Relaxed structures from a DFT study of a C vacancy near the interface of SiO2 on 4H-SiC(1-100)

They can include metastable forms and reference structures, such as a clean host or a free molecule. Learned potentials proposed many of the starting structures, and made any amorphous part.

A periodic cell (C79H4O69Si112), relaxed in r2SCAN:
264
Lattice="12.3112 0 0 0 10.0772 0 -0.1149 0.7693 25.09" pbc="T T T"
Si 7.632 5.197 0.183
Si 4.533 5.312 0.163
C 7.767 7.103 0.201
C 1.494 7.216 0.234
C 4.61 7.225 0.15
H 3.037 10.067 0.175
Si 10.755 5.177 0.347
Si 1.483 5.326 0.305
C 10.748 7.069 0.373
C 6.081 4.611 1.043
Si 6.168 7.807 1.049
Si 6.105 2.727 1.12
Si 3.028 2.817 1.107
C 9.16 4.574 1.126
Si 3.06 7.797 1.125
Si 9.192 2.73 1.225
Si 12.298 2.684 1.157
C -0.006 4.57 1.17
C 3.038 4.711 1.173
Si 9.218 7.792 1.199
Si 12.287 7.794 1.184
C 3.048 9.665 1.198
C 6.172 9.69 1.158
C 9.196 9.687 1.187
C 12.242 9.673 1.2
Si 1.508 0.231 2.049
Si 4.598 0.24 2.019
C 1.533 2.123 2.025
C 4.556 2.137 1.974
Si 7.665 0.226 2.096
Si 10.729 0.219 2.103
C 7.636 2.122 2.062
C 10.748 2.114 2.076
C 6.154 7.155 2.849
Si 9.187 5.247 2.912
Si 12.286 5.237 2.943
Si 3.048 5.29 2.935
Si 6.116 5.256 2.864
C 12.291 7.138 2.945
C 3.058 7.177 2.914
C 9.211 7.144 2.95
Si 1.516 2.745 3.809
Si 4.574 2.747 3.754
Si 7.655 2.744 3.823
Si 10.745 2.736 3.839
C 1.515 4.635 3.833
C 4.589 4.641 3.79
C 7.649 4.632 3.794
C 10.732 4.624 3.815
Si 1.52 7.788 3.826
Si 4.607 7.797 3.776
Si 7.666 7.777 3.813
Si 10.752 7.765 3.841
C 1.515 9.674 3.835
C 4.599 9.68 3.805
C 7.662 9.663 3.859
C 10.74 9.654 3.863
Si -0.022 0.215 4.731
Si 3.068 0.222 4.72
Si 6.112 0.223 4.73
Si 9.202 0.212 4.743
C -0.019 2.112 4.708
C 3.062 2.113 4.663
C 6.098 2.112 4.657
C 9.195 2.11 4.715
Si 1.5 5.276 5.603
Si 4.591 5.298 5.56
Si 7.669 5.275 5.573
Si 10.739 5.251 5.598
C 10.749 7.146 5.615
C 1.517 7.172 5.61
C 4.601 7.18 5.562
C 7.668 7.168 5.591
Si 3.177 2.824 6.385
Si 5.986 2.821 6.379
C 6.127 4.673 6.429
Si 0.001 2.733 6.477
Si 9.173 2.733 6.485
C 9.199 4.618 6.476
C 12.276 4.62 6.491
C 3.048 4.678 6.457
Si -0.026 7.772 6.51
Si 3.076 7.779 6.499
Si 6.123 7.78 6.49
Si 9.207 7.773 6.498
C -0.02 9.663 6.511
C 3.08 9.688 6.519
C 6.106 9.685 6.519
C 9.206 9.666 6.517
C 1.592 2.11 7.338
C 7.567 2.11 7.338
C 10.752 2.108 7.388
Si 1.533 10.291 7.387
Si 7.649 10.291 7.385
Si 10.753 10.285 7.403
Si 4.596 10.282 7.55
Si 6.118 5.205 8.22
C 6.141 7.099 8.25
Si 3.06 5.201 8.265
Si 9.205 5.226 8.263
Si 12.266 5.224 8.281
C -0.035 7.116 8.288
C 3.07 7.098 8.276
C 9.211 7.119 8.269
Si 4.598 2.461 8.987
Si 1.51 2.683 9.12
Si 7.643 2.692 9.118
C 4.608 4.468 9.095
C 1.496 4.571 9.142
C 7.65 4.579 9.093
Si 10.752 2.708 9.182
C 10.727 4.598 9.207
Si 1.518 7.723 9.156
Si 4.624 7.665 9.178
Si 7.675 7.729 9.157
Si 10.733 7.74 9.187
C 4.598 9.506 9.231
C 1.504 9.608 9.162
C 7.681 9.613 9.153
C 10.758 9.63 9.178
C 3.048 1.98 9.917
C 6.119 2.003 9.97
C 9.191 2.063 10.007
Si 6.141 10.198 10.042
C -0.007 2.081 10.093
Si 3.052 10.16 10.056
Si -0.02 10.253 10.087
Si 9.216 10.256 10.051
Si 7.646 5.203 10.843
Si 1.487 5.202 10.912
C 4.669 7.019 10.944
C 1.522 7.093 10.934
C 7.685 7.101 10.942
Si 4.648 5.123 10.957
Si 10.718 5.236 11.018
C 10.715 7.129 10.996
Si 3.046 2.649 11.609
Si 6.064 2.625 11.715
C 3.033 4.533 11.737
Si 9.207 2.655 11.787
C 6.209 4.494 11.849
C 9.12 4.532 11.774
Si 3.115 7.637 11.787
Si -0.025 7.735 11.812
Si 6.176 7.738 11.849
C 3.072 9.509 11.834
C 6.143 9.616 11.803
C 9.223 9.666 11.843
Si -0.009 2.725 11.918
C -0.044 4.621 11.922
Si 9.18 7.789 11.881
C -0.019 9.598 11.885
C 1.614 2.006 12.645
C 4.518 2.038 12.599
C 7.607 2.072 12.634
C 10.738 2.059 12.704
Si 1.563 10.18 12.706
Si 4.593 10.224 12.68
Si 7.655 10.285 12.695
Si 10.764 10.264 12.796
O 8.688 4.913 13.145
O 3.279 6.872 13.244
O -0.06 7.075 13.316
Si 2.991 5.28 13.449
Si 7.149 4.408 13.522
O 6.394 7.437 13.479
O 8.984 7.53 13.515
Si 0.082 5.474 13.611
H 10.669 2.458 13.727
O 2.123 2.48 13.946
O 7.31 2.796 13.884
Si 3.766 2.726 14.129
H 4.625 9.783 14.09
O 1.561 5.192 14.19
O 1.699 9.695 14.244
O 7.623 9.678 14.211
O 4.008 4.353 14.323
Si 7.664 8.046 14.349
O 10.825 9.808 14.372
O 11.372 5.066 14.792
O 6.643 5.079 14.867
O 4.194 2.039 15.502
Si 1.746 8.971 15.684
O 2.782 7.715 15.751
O 7.649 7.771 15.944
Si 11.181 9.392 15.903
O 0.222 8.491 15.982
O 11.013 3.077 16.449
Si 11.324 4.665 16.36
Si 6.104 5.135 16.387
O 5.07 6.386 16.452
O 9.943 8.659 16.607
O 11.51 0.597 16.814
Si 3.984 7.503 16.835
O 2.269 10.072 16.767
Si 4.189 2.815 16.925
O 5.481 3.758 16.966
O 2.95 3.843 17.089
O 0.442 4.918 17.121
O 10.114 5.438 17.083
O 4.618 9.006 17.097
Si 8.497 8.331 17.249
O 7.413 5.25 17.28
Si 11.692 2.023 17.472
O 0.932 2.414 17.713
Si 3.582 10.128 17.73
Si 1.525 3.92 17.828
O 4.162 1.553 17.947
Si 8.795 5.519 18.019
O 7.767 9.623 17.962
O 3.256 7.079 18.226
O 8.673 7.127 18.357
O 11.028 2.153 18.933
O 8.899 4.356 19.162
O 3.184 9.573 19.202
O 1.794 4.345 19.363
Si 8.02 10.201 19.494
Si 3.338 7.994 19.565
O 9.597 9.794 19.605
O 7.892 1.784 19.784
O 4.823 7.76 20.148
Si 8.564 3.243 20.327
O 11.698 8.162 20.336
Si 11.285 2.164 20.534
O 2.093 7.584 20.483
O 7.017 9.316 20.471
Si 10.679 9.38 20.731
Si 1.199 4.352 20.865
O 0.203 3.087 21.017
O 11.549 10.72 21.035
O 9.907 2.781 21.113
O 0.374 5.743 21.067
Si 0.609 7.349 21.073
Si 6.113 8.069 21.067
O 6.94 6.68 21.241
O 7.793 4.184 21.445
O 2.438 4.172 21.93
O 9.68 8.994 21.934
Si 7.812 5.656 22.162
O 9.249 6.444 22.349
O 5.491 8.357 22.526
O 0.614 7.927 22.57
Si 9.379 7.914 23.064
O 2.936 8.992 23.108
Si 2.742 4.542 23.476
Si 1.405 8.821 23.64
Si 4.475 8.955 23.607
O 4.095 5.451 23.743
O 7.32 5.488 23.712
O 0.771 10.336 23.687
O 4.972 10.52 23.732
O 7.654 0.923 23.86
O 10.498 0.893 23.895
O 1.458 5.458 23.893
O 8.002 8.268 23.896
H 10.699 5.528 24.028
O 10.654 8.156 24.044
Si 6.176 1.146 24.549
Si 11.987 1.068 24.569
Si 9.074 1.234 24.605
O 2.853 3.294 24.551
O 5.971 2.758 24.731
O -0.095 2.688 24.767
O 9.087 2.858 24.814

A periodic cell (C79H4O69Si112), relaxed in r2SCAN:
264
Lattice="12.3112 0 0 0 10.0772 0 -0.1149 0.7693 25.09" pbc="T T T"
Si 7.613 5.156 0.191
Si 4.522 5.265 0.18
C 7.75 7.061 0.207
C 1.479 7.167 0.241
C 4.597 7.18 0.155
H 3.028 10.013 0.176
Si 1.471 5.275 0.317
Si 10.735 5.128 0.358
C 10.728 7.022 0.377
Si 3.019 2.766 1.134
C 9.138 4.531 1.142
C 6.067 4.568 1.064
Si 3.047 7.747 1.131
Si 6.152 7.764 1.058
Si 12.278 2.634 1.159
Si 6.08 2.685 1.164
C 12.291 4.52 1.178
C 3.028 4.66 1.191
Si 9.199 7.75 1.203
Si 12.268 7.742 1.186
C 3.031 9.615 1.2
C 6.152 9.647 1.169
C 9.168 9.646 1.189
C 12.211 9.621 1.189
Si 9.156 2.689 1.259
Si 1.477 0.17 2.032
Si 4.578 0.191 2.031
C 1.512 2.063 2.027
C 4.542 2.09 2.033
Si 7.642 0.189 2.108
Si 10.703 0.173 2.098
C 7.6 2.086 2.123
C 10.725 2.068 2.078
Si 6.105 5.21 2.887
Si 9.17 5.205 2.926
C 3.048 7.119 2.92
C 6.142 7.109 2.859
C 12.274 7.078 2.943
Si 3.044 5.23 2.955
Si 12.278 5.179 2.954
C 9.194 7.104 2.955
Si 1.495 2.676 3.812
Si 4.555 2.698 3.836
Si 10.725 2.691 3.838
C 1.512 4.561 3.843
C 4.582 4.587 3.82
C 7.638 4.598 3.822
C 10.722 4.578 3.821
Si 1.502 7.707 3.824
Si 4.598 7.737 3.788
Si 7.652 7.746 3.818
Si 10.737 7.719 3.838
C 1.468 9.597 3.805
C 4.583 9.625 3.81
Si 7.614 2.713 3.9
C 7.64 9.636 3.862
C 10.713 9.608 3.853
Si 6.093 0.21 4.736
Si 9.184 0.181 4.74
Si 12.259 0.161 4.716
C 3.02 2.026 4.684
C 9.186 2.079 4.734
C 12.264 2.059 4.707
Si 3.011 10.209 4.67
C 6.053 2.105 4.828
Si 1.528 5.148 5.627
Si 4.609 5.205 5.599
Si 10.746 5.215 5.599
Si 7.675 5.256 5.593
C 1.507 7.047 5.605
C 4.594 7.107 5.578
C 7.665 7.148 5.596
C 10.741 7.103 5.609
C 2.962 9.543 6.431
Si 3.054 2.502 6.489
Si 9.22 2.713 6.5
Si 12.268 2.685 6.477
C 3.115 4.477 6.529
C 9.217 4.604 6.489
C 12.277 4.569 6.502
C 6.159 4.663 6.484
Si 3.039 7.69 6.469
Si 12.279 7.71 6.497
Si 6.119 7.772 6.482
Si 9.208 7.753 6.494
C 9.192 9.637 6.508
C 12.25 9.598 6.486
C 6.083 9.681 6.495
Si 6.13 2.805 6.678
Si 4.436 10.285 7.273
C 1.466 2.03 7.352
C 7.711 2.092 7.394
C 10.755 2.082 7.4
Si 1.464 10.217 7.362
Si 7.654 10.284 7.38
Si 10.736 10.26 7.395
Si 6.16 5.288 8.247
Si -0.027 5.22 8.282
Si 3.09 5.207 8.289
Si 9.234 5.242 8.268
C -0.025 7.113 8.288
C 3.075 7.105 8.261
C 9.226 7.133 8.271
C 6.168 7.165 8.25
Si 4.796 2.807 8.949
Si 1.527 2.698 9.1
C 1.515 4.587 9.142
C 7.686 4.617 9.108
Si 1.53 7.74 9.148
Si 4.633 7.763 9.123
C 1.513 9.627 9.147
C 4.596 9.664 9.077
C 7.696 9.654 9.147
Si 7.729 2.725 9.151
Si 10.788 2.718 9.186
C 10.753 4.61 9.214
C 4.659 4.665 9.184
Si 7.698 7.776 9.157
Si 10.747 7.754 9.186
C 10.768 9.642 9.176
C 3.161 2.088 9.789
C 6.178 2.088 9.967
C 9.248 2.094 10.046
Si 3.083 10.264 9.97
Si 6.141 10.29 9.972
C 0.029 2.102 10.095
Si -0.005 10.275 10.078
Si 9.236 10.288 10.052
Si 1.512 5.245 10.909
Si 7.679 5.258 10.854
C 1.539 7.135 10.927
C 4.686 7.154 10.92
C 7.703 7.155 10.94
Si 4.682 5.261 10.983
Si 10.746 5.27 11.022
C 10.731 7.162 10.997
Si 3.107 2.726 11.529
Si 6.104 2.702 11.709
C 3.07 4.61 11.725
C 6.156 9.699 11.744
Si 9.249 2.704 11.814
C 9.152 4.579 11.785
Si 3.13 7.723 11.761
Si -0.008 7.774 11.809
Si 6.193 7.83 11.825
C 3.094 9.598 11.763
C 9.241 9.71 11.841
Si 0.021 2.767 11.903
C 6.237 4.577 11.862
C -0.014 4.66 11.922
Si 9.196 7.834 11.881
C 0.001 9.636 11.877
C 1.66 2.069 12.578
C 4.549 2.11 12.557
C 7.635 2.139 12.64
Si 4.611 10.299 12.627
C 10.781 2.102 12.721
Si 1.594 10.242 12.661
Si 7.665 10.349 12.669
Si 10.786 10.306 12.79
O 8.728 4.96 13.158
O 3.3 6.947 13.215
O -0.049 7.112 13.312
Si 3.016 5.352 13.436
Si 7.181 4.469 13.527
O 6.392 7.517 13.455
O 8.986 7.578 13.513
Si 0.109 5.514 13.613
H 10.732 2.491 13.748
O 2.154 2.55 13.877
O 7.326 2.855 13.893
H 4.637 9.847 14.034
Si 3.791 2.794 14.084
O 1.593 5.26 14.189
O 1.741 9.746 14.2
O 7.615 9.736 14.184
O 4.037 4.419 14.303
Si 7.663 8.107 14.335
O 10.829 9.838 14.361
O 11.408 5.092 14.799
O 6.679 5.153 14.867
O 4.197 2.088 15.456
Si 1.771 9.017 15.641
O 2.802 7.758 15.72
O 7.655 7.825 15.929
O 0.249 8.53 15.939
Si 11.196 9.416 15.887
Si 11.338 4.687 16.364
Si 6.114 5.177 16.379
O 5.076 6.423 16.445
O 11.027 3.099 16.45
O 9.965 8.679 16.598
O 2.286 10.113 16.733
O 11.527 0.618 16.799
Si 3.99 7.542 16.818
Si 4.196 2.849 16.887
O 5.488 3.792 16.928
O 2.953 3.87 17.065
O 0.448 4.938 17.144
O 10.115 5.454 17.072
O 4.63 9.04 17.082
Si 8.514 8.358 17.238
O 7.408 5.283 17.295
Si 11.704 2.038 17.469
O 0.943 2.43 17.713
Si 3.591 10.164 17.706
Si 1.54 3.934 17.829
O 4.177 1.587 17.909
Si 8.801 5.541 18.016
O 7.779 9.644 17.958
O 3.249 7.121 18.203
O 8.689 7.152 18.345
O 11.034 2.143 18.928
O 8.905 4.373 19.157
O 3.188 9.61 19.178
O 1.832 4.333 19.367
Si 3.331 8.03 19.546
Si 8.018 10.209 19.497
O 9.591 9.795 19.621
O 7.892 1.792 19.779
O 4.812 7.784 20.138
Si 8.564 3.253 20.317
O 11.69 8.159 20.345
Si 11.283 2.162 20.53
O 2.082 7.625 20.463
O 7.011 9.319 20.468
Si 10.671 9.376 20.745
Si 1.218 4.336 20.863
O 0.208 3.081 21.003
O 0.4 5.734 21.044
O 11.536 10.72 21.048
O 9.909 2.794 21.102
Si 0.61 7.343 21.062
Si 6.103 8.073 21.064
O 6.924 6.679 21.241
O 7.779 4.181 21.434
O 2.44 4.136 21.943
O 9.673 8.976 21.946
Si 7.791 5.647 22.162
O 9.232 6.426 22.35
O 5.479 8.349 22.526
O 0.61 7.879 22.575
Si 9.368 7.891 23.07
O 2.919 8.957 23.12
Si 2.739 4.491 23.495
Si 1.388 8.777 23.648
Si 4.459 8.923 23.616
O 7.302 5.464 23.714
O 0.74 10.287 23.684
O 4.088 5.404 23.759
O 4.94 10.492 23.752
O 7.619 0.89 23.863
O 10.46 0.871 23.895
O 1.45 5.401 23.909
O 7.991 8.238 23.907
H 10.673 5.477 24.039
O 10.645 8.118 24.051
Si 11.955 1.022 24.563
Si 6.149 1.111 24.568
Si 9.038 1.198 24.613
O 2.856 3.244 24.574
O 12.195 2.642 24.767
O 5.946 2.721 24.772
O 9.027 2.818 24.847

A periodic cell (C79H4O69Si112), relaxed in r2SCAN:
264
Lattice="12.3112 0 0 0 10.0772 0 -0.1149 0.7693 25.09" pbc="T T T"
Si 7.641 5.153 0.194
Si 4.547 5.266 0.183
C 7.781 7.058 0.213
C 1.513 7.175 0.245
C 4.626 7.18 0.161
H 3.059 10.026 0.183
Si 1.501 5.285 0.325
Si 10.772 5.132 0.359
C 10.766 7.025 0.377
Si 3.052 2.779 1.148
C 9.172 4.528 1.135
C 6.093 4.561 1.063
Si 3.077 7.757 1.137
Si 6.182 7.758 1.062
Si 0.02 2.646 1.191
Si 6.115 2.677 1.155
Si 9.211 2.685 1.232
C 0.012 4.53 1.19
C 3.055 4.671 1.199
Si 9.237 7.744 1.202
Si -0.006 7.755 1.189
C 3.068 9.626 1.206
C 6.191 9.641 1.166
C 9.225 9.639 1.177
C 12.268 9.634 1.204
Si 4.617 0.193 2.033
C 4.571 2.092 2.036
Si 1.531 0.197 2.06
Si 7.697 0.167 2.085
Si 10.753 0.177 2.1
C 1.567 2.09 2.084
C 7.66 2.064 2.071
C 10.77 2.071 2.081
Si 6.121 5.199 2.886
Si 9.195 5.194 2.924
C 3.069 7.135 2.927
C 6.163 7.098 2.86
Si -0.01 5.198 2.961
Si 3.06 5.247 2.962
C -0.003 7.101 2.951
C 9.229 7.089 2.951
Si 4.594 2.702 3.838
Si 7.678 2.678 3.831
Si 10.767 2.695 3.841
C 4.597 4.59 3.822
C 7.652 4.561 3.807
C 10.741 4.581 3.824
Si 4.617 7.739 3.792
Si 7.684 7.697 3.815
Si 10.767 7.723 3.84
Si 1.534 7.761 3.833
C 4.615 9.627 3.812
C 7.71 9.587 3.834
C 1.536 9.652 3.838
Si 1.557 2.717 3.887
C 1.526 4.604 3.863
C 10.768 9.612 3.856
Si -0.005 0.188 4.731
Si 3.086 0.211 4.729
Si 9.232 0.161 4.731
C 6.141 2.029 4.681
C -0.008 2.085 4.73
C 9.225 2.059 4.717
Si 6.168 10.214 4.683
C 3.109 2.108 4.835
Si 4.573 5.209 5.601
Si 7.641 5.151 5.6
Si 10.732 5.219 5.601
Si 1.493 5.261 5.624
C 7.677 7.048 5.589
C 4.607 7.109 5.581
C 10.757 7.107 5.612
C 1.518 7.156 5.616
C 6.221 9.546 6.436
Si 6.112 2.503 6.483
Si 9.22 2.686 6.488
Si 12.268 2.719 6.497
C 6.061 4.476 6.5
C 9.199 4.571 6.488
C 12.259 4.609 6.507
C 3.015 4.675 6.514
Si 6.157 7.695 6.462
Si 9.213 7.714 6.488
Si -0.027 7.756 6.509
Si 3.076 7.772 6.494
C -0.006 9.64 6.505
C 9.248 9.603 6.495
C 3.098 9.683 6.496
Si 3.037 2.814 6.687
C 7.695 2.033 7.35
Si 4.745 10.284 7.277
C 1.455 2.098 7.401
C 10.748 2.085 7.405
Si 7.716 10.221 7.361
Si 1.528 10.287 7.387
Si 10.768 10.263 7.398
Si 6.089 5.21 8.24
C 6.132 7.106 8.238
Si 9.189 5.224 8.264
Si 12.239 5.241 8.29
Si 3.019 5.288 8.296
C 9.201 7.117 8.269
C 12.261 7.133 8.294
C 3.039 7.168 8.28
Si 4.397 2.806 8.947
Si 7.627 2.709 9.095
C 7.633 4.595 9.088
Si 7.661 7.747 9.147
Si 4.612 7.763 9.126
C 7.672 9.631 9.138
C 4.599 9.662 9.079
Si 1.424 2.717 9.161
Si 10.717 2.72 9.192
C 1.461 4.613 9.164
C 10.704 4.612 9.217
C 4.559 4.663 9.181
Si 1.492 7.773 9.164
Si 10.716 7.756 9.188
C 10.747 9.645 9.179
C 1.487 9.652 9.161
C 6.006 2.108 9.833
C 2.988 2.063 9.922
C 9.154 2.085 10.015
Si 3.052 10.253 9.988
Si 6.108 10.3 9.955
Si 9.201 10.279 10.043
C 12.246 2.114 10.137
Si -0.041 10.288 10.094
Si 7.622 5.248 10.831
Si 1.454 5.26 10.931
C 7.661 7.144 10.932
C 1.496 7.15 10.941
C 4.643 7.153 10.922
Si 4.615 5.259 10.98
Si 10.693 5.271 11.026
C 10.693 7.164 10.998
Si 3.005 2.725 11.611
Si 6.006 2.705 11.629
C 3.007 4.614 11.749
C 6.119 9.708 11.729
Si 9.176 2.7 11.781
C 6.172 4.571 11.827
C 9.092 4.576 11.768
Si 3.092 7.726 11.774
Si -0.052 7.783 11.819
Si 6.153 7.832 11.815
C 3.061 9.595 11.777
C 9.202 9.705 11.833
C 12.237 4.668 11.944
Si 9.154 7.829 11.873
C -0.039 9.645 11.89
Si -0.051 2.772 11.952
C 4.49 2.116 12.566
C 7.552 2.133 12.57
Si 4.577 10.305 12.631
Si 7.621 10.348 12.645
C 1.586 2.069 12.661
C 10.691 2.103 12.729
Si 1.555 10.241 12.686
Si 10.736 10.306 12.797
O 8.658 4.947 13.14
O 3.266 6.95 13.228
O 12.214 7.126 13.323
O 6.356 7.533 13.448
Si 7.108 4.453 13.49
Si 2.969 5.359 13.454
O 8.948 7.577 13.506
Si 0.058 5.529 13.629
H 10.605 2.491 13.754
O 7.238 2.834 13.827
O 2.113 2.536 13.957
H 4.621 9.849 14.036
Si 3.759 2.795 14.115
O 1.544 5.272 14.201
O 1.726 9.714 14.211
O 7.587 9.751 14.168
O 3.985 4.423 14.323
Si 7.631 8.121 14.326
O 10.802 9.833 14.369
O 6.598 5.126 14.83
O 11.368 5.113 14.825
O 4.212 2.093 15.472
O 2.788 7.738 15.744
Si 1.758 9 15.658
O 7.628 7.843 15.92
Si 11.176 9.412 15.894
O 0.23 8.528 15.956
Si 11.344 4.696 16.388
Si 6.111 5.161 16.366
O 11.023 3.109 16.463
O 5.083 6.413 16.466
O 9.947 8.668 16.606
O 2.282 10.101 16.742
O 11.504 0.62 16.802
Si 3.987 7.526 16.831
Si 4.207 2.841 16.91
O 5.496 3.788 16.963
O 2.963 3.858 17.09
O 0.467 4.934 17.142
O 10.155 5.472 17.138
O 4.625 9.026 17.087
O 7.46 5.254 17.201
Si 8.489 8.358 17.235
Si 11.699 2.038 17.473
O 0.941 2.422 17.714
Si 3.59 10.15 17.713
Si 1.544 3.924 17.84
O 4.182 1.571 17.921
Si 8.796 5.536 18.015
O 7.771 9.648 17.962
O 3.255 7.104 18.22
O 8.638 7.145 18.339
O 11.036 2.148 18.935
O 8.864 4.37 19.159
O 3.19 9.597 19.186
O 1.824 4.324 19.38
Si 8.022 10.202 19.501
Si 3.339 8.018 19.558
O 9.595 9.785 19.62
O 7.893 1.784 19.79
O 4.822 7.777 20.148
Si 8.557 3.247 20.324
O 11.698 8.154 20.358
Si 11.285 2.162 20.537
O 2.092 7.611 20.476
O 7.021 9.31 20.474
Si 10.676 9.373 20.747
Si 1.219 4.332 20.88
O 0.208 3.078 21.022
O 11.538 10.719 21.048
O 9.909 2.796 21.103
O 0.406 5.732 21.068
Si 0.62 7.341 21.078
Si 6.119 8.06 21.067
O 6.943 6.667 21.235
O 7.783 4.17 21.451
O 2.446 4.131 21.956
O 9.679 8.978 21.95
Si 7.806 5.642 22.166
O 9.247 6.421 22.354
O 5.506 8.325 22.534
O 0.629 7.894 22.584
Si 9.384 7.887 23.073
O 2.955 8.951 23.118
Si 2.755 4.493 23.504
Si 4.492 8.915 23.62
O 7.317 5.465 23.718
Si 1.425 8.784 23.652
O 0.798 10.302 23.695
O 4.987 10.481 23.744
O 4.107 5.404 23.764
O 7.669 0.896 23.866
O 10.53 0.876 23.896
O 1.471 5.411 23.917
O 8.008 8.235 23.911
H 10.716 5.481 24.04
O 10.663 8.12 24.05
Si 12.017 1.037 24.579
Si 6.191 1.105 24.563
Si 9.099 1.198 24.602
O 2.873 3.252 24.59
O -0.044 2.653 24.799
O 5.967 2.712 24.765
O 9.106 2.82 24.818
